Relaxed surfaces of YF3 (Pnma)

Miller indices refer to the conventional cell with roughly a = 6.3 Å, b = 6.8 Å, c = 4.4 Å. A slab's termination, or an adsorbate's site, needn't be the most stable one. Unless it was free, the lattice is the bulk crystal's, which may come from another functional.

A (010) slab (24 F and 8 Y atoms), relaxed in r2SCAN:
32
Lattice="4.3749 0 0 0 6.3777 0 0 0 28.1574" pbc="T T F"
F 3.751 2.175 7.668
F 2.812 5.364 7.668
Y 2.538 0.799 8.924
F 1.718 3.044 8.87
Y 4.025 3.988 8.924
F 0.47 6.233 8.87
F 3.802 2.133 10.246
F 2.761 5.322 10.246
F 1.644 1.036 11.061
F 0.543 4.225 11.061
F 3.988 0.143 12.375
Y 0.281 2.353 12.365
F 2.574 3.332 12.375
Y 1.906 5.542 12.365
F 1.671 1.056 13.64
F 0.516 4.245 13.64
F 3.859 2.133 14.517
F 2.704 5.321 14.517
Y 2.469 0.836 15.792
F 1.801 3.045 15.783
Y 4.094 4.025 15.792
F 0.387 6.234 15.783
F 3.832 2.153 17.096
F 2.731 5.342 17.096
F 1.614 1.056 17.912
F 0.573 4.245 17.912
Y 0.35 2.39 19.233
Y 1.837 5.579 19.233
F 3.905 0.144 19.288
F 2.657 3.333 19.288
F 1.563 1.014 20.49
F 0.624 4.203 20.49

A (101) slab (36 F and 12 Y atoms), relaxed in r2SCAN:
48
Lattice="6.8622 0 0 0 7.734 0 0 0 26.5952" pbc="T T F"
F 1.716 2.375 7.742
F 1.716 6.154 8.311
F 3.789 0.132 8.506
F 6.504 0.132 8.506
Y 1.716 4.126 9.051
Y 1.716 0.534 9.165
F 3.899 4.798 9.298
F 6.394 4.798 9.298
F 0.313 2.434 9.818
F 3.118 2.434 9.818
Y 5.147 6.8 9.851
Y 5.147 3.218 10.459
F 0.442 6.985 10.718
F 2.989 6.985 10.718
F 5.147 0.985 11.073
F 1.716 4.494 11.221
F 5.147 5.246 11.627
F 1.716 1.2 11.99
F 3.861 2.902 12.269
F 6.432 2.902 12.269
Y 1.716 6.782 12.59
Y 1.716 3.171 13.074
F 3.875 7.337 13.169
F 6.418 7.337 13.169
F 0.444 5.037 13.426
F 2.987 5.037 13.426
Y 5.147 1.469 13.521
Y 5.147 5.592 14.005
F 0.43 1.738 14.326
F 3.001 1.738 14.326
F 5.147 3.44 14.605
F 1.716 7.128 14.968
F 5.147 0.146 15.375
F 1.716 3.655 15.522
F 3.874 5.389 15.878
F 6.42 5.389 15.878
Y 1.716 1.422 16.136
Y 1.716 5.574 16.744
F 3.744 2.206 16.777
F 6.549 2.206 16.777
F 0.468 7.576 17.297
F 2.963 7.576 17.297
Y 5.147 4.106 17.431
Y 5.147 0.514 17.545
F 0.358 4.508 18.089
F 3.073 4.508 18.089
F 5.147 6.22 18.284
F 5.147 2.265 18.853

A (111) slab (48 F and 16 Y atoms), relaxed in r2SCAN:
64
Lattice="7.734 0 0 2.4748 7.7527 0 0 0 27.9577" pbc="T T F"
F 3.144 1.379 7.556
F 7.858 3.779 7.789
F 5.642 5.941 8.126
F 3.494 7.618 8.28
Y 1.18 2.015 8.534
F 3.028 3.546 8.681
F 6.714 1.583 8.751
F 9.294 5.778 8.81
Y 4.582 1.874 9.091
Y 3.7 5.645 9.278
Y 7.27 5.262 9.407
F 5.412 3.885 9.488
F 7.565 7.57 9.884
F 2.587 1.266 10.181
F 8.444 3.416 10.256
F 5.372 6.288 10.676
F 2.908 7.127 10.839
F 5.043 1.957 11.265
F 3.285 4.407 11.294
F 8.434 5.721 11.433
Y 6.272 0.148 11.912
F 8.1 1.557 12.009
F 6.59 3.992 12.079
Y 2.133 0.061 12.178
Y 8.738 3.744 12.509
F 2.751 2.219 12.646
F 6.774 7.474 12.825
Y 4.607 3.546 12.937
F 4.876 5.795 13.222
F 2.46 7.135 13.431
F 5.972 1.729 13.555
F 2.708 4.439 13.906
F 8.12 5.389 14.051
F 2.382 0.346 14.403
F 8.368 2.693 14.526
F 5.952 4.032 14.735
Y 6.221 6.282 15.02
F 4.054 2.353 15.133
F 8.077 7.608 15.312
Y 2.091 6.084 15.448
Y 6.22 2.014 15.779
F 0.254 0.517 15.949
F 4.239 5.835 15.878
Y 2.082 1.927 16.046
F 2.394 4.107 16.524
F 3.311 0.118 16.693
F 7.543 5.42 16.663
F 7.92 2.701 17.119
F 5.456 3.54 17.282
F 2.384 6.412 17.702
F 5.766 0.809 17.777
F 3.263 2.257 18.074
F 5.416 5.943 18.469
Y 3.558 4.565 18.551
Y 7.128 4.182 18.68
Y 3.771 0.201 18.867
F 1.534 4.05 19.148
F 1.639 0.492 19.207
F 7.8 6.282 19.277
Y 7.173 0.06 19.423
F 7.334 2.21 19.677
F 5.186 3.887 19.831
F 2.97 6.048 20.169
F 5.209 0.696 20.401

A (121) slab (60 F and 20 Y atoms), relaxed in r2SCAN:
80
Lattice="7.734 0 0 -2.7844 9.9575 0 0 0 27.4058" pbc="T T F"
F 0.05 4.687 7.351
F 3.796 5.296 7.648
F 3.281 9.408 7.735
F -1.963 7.362 7.848
F 0.095 8.999 7.758
Y 5.876 5.289 8.33
F 3.119 2.982 8.54
Y 1.872 4.738 8.66
F -0.01 1.334 8.93
Y -1.831 9.322 8.941
Y 1.792 9.113 9.139
F 2.161 6.864 9.325
F 2.833 0.64 9.614
F 5.758 3.493 9.615
F -0.028 5.481 9.72
F 4.073 8.481 9.956
F 5.258 1.044 10.206
F 5.355 6.228 10.222
F -0.398 8.087 10.187
F 1.298 3.16 10.279
F 3.291 4.784 10.396
Y 3.492 2.467 10.694
Y 7.112 2.141 10.953
F 0.757 0.325 11.074
Y 3.485 6.85 11.412
F 2.005 8.609 11.396
Y -0.676 6.484 11.733
F -0.398 4.222 12.034
F 5.224 2.756 12.144
F 1.507 5.974 12.1
F 5.35 7.938 12.167
F 3.171 0.876 12.3
F 2.861 3.551 12.639
F 4.936 5.478 12.593
F 6.53 0.377 12.722
F 0.704 2.112 12.864
F -0.06 8.348 12.948
Y -1.797 9.843 13.283
F 3.142 7.719 13.482
Y 1.779 9.549 13.535
Y 1.005 4.139 13.871
F -0.357 5.969 13.924
Y 4.581 3.845 14.123
F 4.864 1.619 14.542
F 2.844 5.34 14.458
F 6.773 3.354 14.684
F 2.708 0.179 14.767
F -2.152 8.21 14.813
F 2.397 2.855 15.106
F 5.168 5.75 15.239
F 0.345 0.975 15.262
F 1.277 7.713 15.306
F 3.182 9.466 15.372
Y 3.46 7.204 15.673
F 0.78 5.079 16.01
Y -0.701 6.838 15.994
F 4.812 3.405 16.331
Y 6.191 1.589 16.453
Y 2.077 1.263 16.712
F -0.506 8.904 17.01
F 4.271 0.57 17.127
F 0.311 2.686 17.2
F 3.182 5.601 17.219
F 5.163 7.46 17.184
F -1.288 5.207 17.449
F 2.812 8.207 17.685
F 7.545 0.237 17.791
F 2.735 3.09 17.792
F 0.623 6.824 18.08
Y 0.992 4.574 18.267
F 5.578 2.396 18.476
Y 4.615 4.366 18.465
Y 0.912 8.95 18.746
F 2.45 0.748 18.866
Y 4.642 8.399 19.076
F 2.689 4.689 19.648
F 4.748 6.326 19.558
F -0.496 4.28 19.671
F -1.012 8.392 19.758
F 2.734 9.001 20.054
